Relaxed structures: Fm-3m Pt(111) on P-3m1 HfSe2(0001)

7 cells of Pt(111) on 4 of HfSe2(0001), with [3-1-2] along [11-20]; the film is strained by +2.0% and +2.0% in the plane and −2.4% along its normal. The learned potential PET-MAD placed the film on the substrate, for up to three pairs of terminations. DFT then relaxed up to 6 Å on each side of the interface, with the rest of the substrate held and the rest of the film rigid, and the same atoms of each slab alone.

The interface (Hf16Pt42Se32), relaxed in r2SCAN+rVV10:
90
Lattice="7.5095 0 0 -3.7548 6.5034 0 0 0 50.4" pbc="T T F"
Se 1.875 1.083 7.612
Se 5.63 1.083 7.612
Se -0.002 4.334 7.612
Se 3.752 4.334 7.612
Hf 1.873 3.245 9.166
Hf 5.628 3.245 9.166
Hf -0.004 6.497 9.166
Hf 3.751 6.497 9.166
Se -0.002 2.17 10.717
Se 3.753 2.17 10.717
Se -1.879 5.422 10.717
Se 1.876 5.422 10.717
Se 1.877 1.084 13.823
Se 5.632 1.084 13.823
Se 0 4.336 13.823
Se 3.755 4.336 13.823
Hf 0 0 15.378
Hf 3.755 0 15.378
Hf -1.877 3.252 15.378
Hf 1.877 3.252 15.378
Se 0 2.168 16.933
Se 3.755 2.168 16.933
Se -1.877 5.419 16.933
Se 1.877 5.419 16.933
Se 1.877 1.084 20.013
Se 5.632 1.084 20.013
Se 0 4.336 20.013
Se 3.755 4.336 20.013
Hf 0 0 21.568
Hf 3.755 0 21.568
Hf -1.877 3.252 21.568
Hf 1.877 3.252 21.568
Se 0 2.168 23.123
Se 3.755 2.168 23.123
Se -1.877 5.419 23.123
Se 1.877 5.419 23.123
Se 3.745 4.373 26.148
Se 5.604 1.049 26.17
Se 1.899 1.061 26.222
Se 0.027 4.364 26.156
Hf -1.868 3.25 27.612
Hf 7.482 0.021 27.733
Hf 1.883 3.257 27.688
Hf 0.013 6.476 27.803
Se 3.817 2.188 29.268
Se -0.019 2.253 29.285
Se -1.944 5.379 29.276
Se 1.912 5.367 29.335
Pt 4.39 2.318 31.686
Pt -0.359 3.155 31.701
Pt 2.278 4.222 31.722
Pt -2.457 5.106 31.695
Pt 6.613 0.444 31.819
Pt 1.766 1.371 31.848
Pt 0.16 6.052 31.796
Pt -1.967 3.532 33.932
Pt 4.974 0.785 34.004
Pt 0.16 1.686 34.044
Pt 2.852 2.67 33.987
Pt 0.701 4.459 33.989
Pt 3.428 5.405 33.993
Pt -1.431 6.322 34.029
Pt 0.716 0.139 36.198
Pt 3.387 1.085 36.185
Pt 6.06 2.008 36.182
Pt 1.254 2.937 36.187
Pt 3.946 3.866 36.169
Pt -0.895 4.771 36.177
Pt 1.786 5.72 36.178
Pt 6.617 0.455 38.365
Pt 1.789 1.384 38.365
Pt 4.471 2.313 38.365
Pt -0.357 3.242 38.365
Pt 2.325 4.171 38.365
Pt -2.502 5.1 38.365
Pt 0.18 6.029 38.365
Pt 5.007 0.766 40.557
Pt 0.179 1.695 40.557
Pt 2.861 2.624 40.557
Pt -1.967 3.553 40.557
Pt 0.715 4.482 40.557
Pt 3.397 5.411 40.557
Pt -1.43 6.34 40.557
Pt 0.712 0.148 42.788
Pt 3.394 1.077 42.788
Pt 6.076 2.006 42.788
Pt 1.249 2.935 42.788
Pt 3.931 3.864 42.788
Pt -0.897 4.793 42.788
Pt 1.785 5.722 42.788

The strained slab of Fm-3m Pt(111) alone (Pt42), relaxed in r2SCAN+rVV10:
42
Lattice="7.5095 0 0 -3.7548 6.5034 0 0 0 25.6" pbc="T T F"
Pt 6.598 0.452 7.301
Pt 1.77 1.381 7.301
Pt 4.452 2.31 7.301
Pt -0.375 3.239 7.301
Pt 2.307 4.168 7.301
Pt -2.521 5.097 7.301
Pt 0.161 6.026 7.301
Pt 4.992 0.762 9.535
Pt 0.164 1.691 9.535
Pt 2.846 2.62 9.535
Pt -1.982 3.549 9.535
Pt 0.7 4.478 9.535
Pt 3.382 5.407 9.535
Pt -1.445 6.337 9.535
Pt 0.698 0.143 11.717
Pt 3.38 1.072 11.717
Pt 6.062 2.001 11.717
Pt 1.234 2.93 11.717
Pt 3.916 3.859 11.717
Pt -0.911 4.788 11.717
Pt 1.771 5.717 11.717
Pt 6.599 0.451 13.896
Pt 1.772 1.38 13.896
Pt 4.454 2.309 13.896
Pt -0.374 3.238 13.896
Pt 2.308 4.167 13.896
Pt -2.52 5.096 13.896
Pt 0.162 6.025 13.896
Pt 4.989 0.762 16.088
Pt 0.161 1.691 16.088
Pt 2.844 2.62 16.088
Pt -1.984 3.549 16.088
Pt 0.698 4.478 16.088
Pt 3.38 5.407 16.088
Pt -1.448 6.336 16.088
Pt 0.695 0.144 18.319
Pt 3.377 1.073 18.319
Pt 6.059 2.002 18.319
Pt 1.231 2.931 18.319
Pt 3.913 3.86 18.319
Pt -0.914 4.789 18.319
Pt 1.768 5.718 18.319
